Relaxed structures: P4/mmm NbIr(101) on P42/mnm TiO2(100)

1 cell of NbIr(101) on 1 of TiO2(100), with [010] along [001]; the film is strained by +3.7% and −4.4% in the plane and +0.5% along its normal. The learned potential PET-MAD placed the film on the substrate, for up to three pairs of terminations. DFT then relaxed up to 6 Å on each side of the interface, with the rest of the substrate held and the rest of the film rigid, and the same atoms of each slab alone.

The interface (6 Ir, 6 Nb, 16 O and 8 Ti atoms), relaxed in r2SCAN+rVV10:
36
Lattice="2.9574 0 0 0 4.5875 0 0 0 44.8" pbc="T T F"
O 2.956 1.715 6.696
Ti 1.475 2.211 7.671
O 0.003 3.413 8.453
O 1.48 1.005 9.04
Ti 2.948 4.555 9.913
O 1.478 3.74 10.808
O 0.001 1.45 11.322
Ti 1.479 2.294 12.227
O 0 3.192 13.124
O 1.479 0.898 13.622
Ti 0 0 14.52
O 1.479 3.689 15.418
O 0 1.396 15.916
Ti 1.479 2.294 16.814
O 0 3.192 17.712
O 1.479 0.898 18.21
Ti 0 0 19.108
O 1.479 3.658 19.973
O 0 1.35 20.559
Ti 1.475 2.319 21.399
O 2.957 3.275 22.21
O 1.478 1.02 22.967
Ti 2.957 4.578 23.689
O 1.478 3.453 24.312
Nb 1.478 3.155 26.216
Ir 2.957 0.904 26.628
Ir 2.956 3.143 28.606
Nb 1.478 0.834 28.84
Ir 2.956 0.193 31.052
Nb 1.477 2.486 31.052
Ir 2.956 1.815 33.358
Nb 1.477 4.109 33.358
Nb 1.476 1.093 35.561
Ir 2.955 3.359 35.858
Ir 0.002 1.073 37.822
Nb 1.478 3.372 38.059

The strained slab of P4/mmm NbIr(101) alone (6 Ir and 6 Nb atoms), relaxed in r2SCAN+rVV10:
12
Lattice="2.9574 0 0 0 4.5875 0 0 0 25.6" pbc="T T F"
Nb 1.477 3.139 6.876
Ir 2.955 0.856 7.227
Ir 2.955 3.17 9.162
Nb 1.477 0.86 9.436
Ir 2.955 0.2 11.648
Nb 1.476 2.493 11.648
Ir 2.955 1.822 13.955
Nb 1.476 4.116 13.955
Nb 1.475 1.1 16.158
Ir 2.954 3.365 16.454
Ir 0.001 1.08 18.419
Nb 1.477 3.379 18.655
